Relaxed surfaces of Ti5S4 (I4/m)

Miller indices refer to the conventional cell with roughly a = 9.2 Å, c = 3.3 Å. A slab's termination, or an adsorbate's site, needn't be the most stable one. Unless it was free, the lattice is the bulk crystal's, which may come from another functional.

A (110) slab (8 S and 10 Ti atoms), relaxed in r2SCAN:
18
Lattice="3.3657 0 0 1.6828 6.6314 0 0 0 25.6468" pbc="T T F"
S 1.683 5.29 7.368
Ti 1.683 0.436 7.533
S 3.366 2.123 8.163
Ti 3.366 4.408 9.009
Ti 1.683 6.612 9.523
Ti 1.683 2.164 9.979
S 1.683 4.451 10.829
Ti 3.366 6.128 11.649
S 3.366 1.307 11.665
Ti 3.366 0.503 13.998
S 3.366 5.324 13.982
S 1.683 2.18 14.818
Ti 1.683 4.468 15.668
Ti 1.683 0.019 16.124
Ti 3.366 2.223 16.638
S 3.366 4.508 17.484
Ti 1.683 6.195 18.113
S 1.683 1.341 18.279

A (110) slab with Cl added as an adsorbate (1 Cl, 16 S and 20 Ti atoms), relaxed in r2SCAN with the first 18 atoms held:
37
Lattice="6.7314 0 0 1.6828 6.6314 0 0 0 25.6468" pbc="T T F"
S 1.683 5.29 6.118
S 5.049 5.29 6.118
Ti 1.683 0.436 6.283
Ti 5.049 0.436 6.283
S 3.366 2.123 6.913
S 6.731 2.123 6.913
Ti 3.366 4.408 7.759
Ti 6.731 4.408 7.759
Ti 1.683 6.612 8.273
Ti 5.049 6.612 8.273
Ti 1.683 2.164 8.729
Ti 5.049 2.164 8.729
S 1.683 4.451 9.579
S 5.049 4.451 9.579
S 3.366 1.307 10.415
S 6.731 1.307 10.415
Ti 3.366 6.128 10.399
Ti 6.731 6.128 10.399
Ti 3.357 0.461 12.73
Ti 6.746 0.469 12.731
S 3.367 5.285 12.724
S 6.735 5.301 12.699
S 5.058 2.132 13.544
S 1.682 2.144 13.572
Ti 5.124 4.444 14.387
Ti 1.613 4.459 14.39
Ti 3.368 6.609 14.906
Ti 6.739 6.599 14.874
Ti 3.413 2.112 15.375
Ti 6.695 2.169 15.379
S 3.373 4.406 16.055
S 6.725 4.497 16.283
S 1.685 1.406 16.97
S 5.05 1.173 17.068
Ti 1.82 6.094 17.054
Ti 4.911 6.096 17.074
Cl 3.355 5.572 18.972

A (110) slab with Cl added as an adsorbate (1 Cl, 16 S and 20 Ti atoms), relaxed in r2SCAN with the first 18 atoms held:
37
Lattice="6.7314 0 0 1.6828 6.6314 0 0 0 25.6468" pbc="T T F"
S 1.683 5.29 6.118
S 5.049 5.29 6.118
Ti 1.683 0.436 6.283
Ti 5.049 0.436 6.283
S 3.366 2.123 6.913
S 6.731 2.123 6.913
Ti 3.366 4.408 7.759
Ti 6.731 4.408 7.759
Ti 1.683 6.612 8.273
Ti 5.049 6.612 8.273
Ti 1.683 2.164 8.729
Ti 5.049 2.164 8.729
S 1.683 4.451 9.579
S 5.049 4.451 9.579
S 3.366 1.307 10.415
S 6.731 1.307 10.415
Ti 3.366 6.128 10.399
Ti 6.731 6.128 10.399
Ti 3.366 0.488 12.722
S 3.37 5.305 12.72
S 6.728 5.303 12.72
Ti 6.733 0.473 12.756
S 1.682 2.162 13.576
S 5.052 2.154 13.571
Ti 5.045 4.45 14.399
Ti 1.688 4.462 14.419
Ti 3.381 6.625 14.87
Ti 6.717 6.621 14.868
Ti 3.366 2.178 15.389
Ti 6.733 2.164 15.404
S 3.367 4.489 16.202
S 6.729 4.486 16.198
Ti 5.054 6.15 16.903
S 1.674 1.286 17.023
S 5.061 1.287 17.018
Ti 1.678 6.096 17.124
Cl 1.696 5.449 19.284

A (110) slab with OH added as an adsorbate (1 H, 1 O, 16 S and 20 Ti atoms), relaxed in r2SCAN with the first 18 atoms held:
38
Lattice="6.7314 0 0 1.6828 6.6314 0 0 0 25.6468" pbc="T T F"
S 1.683 5.29 6.118
S 5.049 5.29 6.118
Ti 1.683 0.436 6.283
Ti 5.049 0.436 6.283
S 3.366 2.123 6.913
S 6.731 2.123 6.913
Ti 3.366 4.408 7.759
Ti 6.731 4.408 7.759
Ti 1.683 6.612 8.273
Ti 5.049 6.612 8.273
Ti 1.683 2.164 8.729
Ti 5.049 2.164 8.729
S 1.683 4.451 9.579
S 5.049 4.451 9.579
S 3.366 1.307 10.415
S 6.731 1.307 10.415
Ti 3.366 6.128 10.399
Ti 6.731 6.128 10.399
Ti 3.361 0.462 12.723
Ti 6.741 0.469 12.726
S 3.366 5.292 12.733
S 6.733 5.301 12.699
S 5.061 2.13 13.528
S 1.678 2.14 13.582
Ti 5.128 4.442 14.392
Ti 1.603 4.465 14.392
Ti 3.363 6.609 14.932
Ti 6.741 6.601 14.874
Ti 3.43 2.101 15.359
Ti 6.677 2.174 15.373
S 3.371 4.378 16.062
S 6.72 4.505 16.306
S 1.682 1.468 16.975
S 5.048 1.135 17.09
Ti 1.884 6.084 17.07
Ti 4.839 6.089 17.083
O 3.355 5.72 18.514
H 3.35 6.4 19.198

A (110) slab with OH added as an adsorbate (1 H, 1 O, 16 S and 20 Ti atoms), relaxed in r2SCAN with the first 18 atoms held:
38
Lattice="6.7314 0 0 1.6828 6.6314 0 0 0 25.6468" pbc="T T F"
S 1.683 5.29 6.118
S 5.049 5.29 6.118
Ti 1.683 0.436 6.283
Ti 5.049 0.436 6.283
S 3.366 2.123 6.913
S 6.731 2.123 6.913
Ti 3.366 4.408 7.759
Ti 6.731 4.408 7.759
Ti 1.683 6.612 8.273
Ti 5.049 6.612 8.273
Ti 1.683 2.164 8.729
Ti 5.049 2.164 8.729
S 1.683 4.451 9.579
S 5.049 4.451 9.579
S 3.366 1.307 10.415
S 6.731 1.307 10.415
Ti 3.366 6.128 10.399
Ti 6.731 6.128 10.399
Ti 6.732 0.49 12.712
S 3.362 5.303 12.724
S 6.736 5.305 12.725
Ti 3.366 0.472 12.759
S 1.687 2.149 13.572
S 5.048 2.16 13.579
Ti 1.677 4.448 14.4
Ti 5.058 4.466 14.436
Ti 3.348 6.617 14.873
Ti 6.754 6.622 14.877
Ti 3.369 2.154 15.405
Ti 6.732 2.171 15.382
S 3.362 4.474 16.206
S 6.738 4.478 16.219
Ti 1.694 6.147 16.886
S 1.702 1.281 17.033
S 5.033 1.273 17.044
Ti 5.037 6.066 17.182
O 5.023 5.451 18.898
H 4.994 4.636 19.4
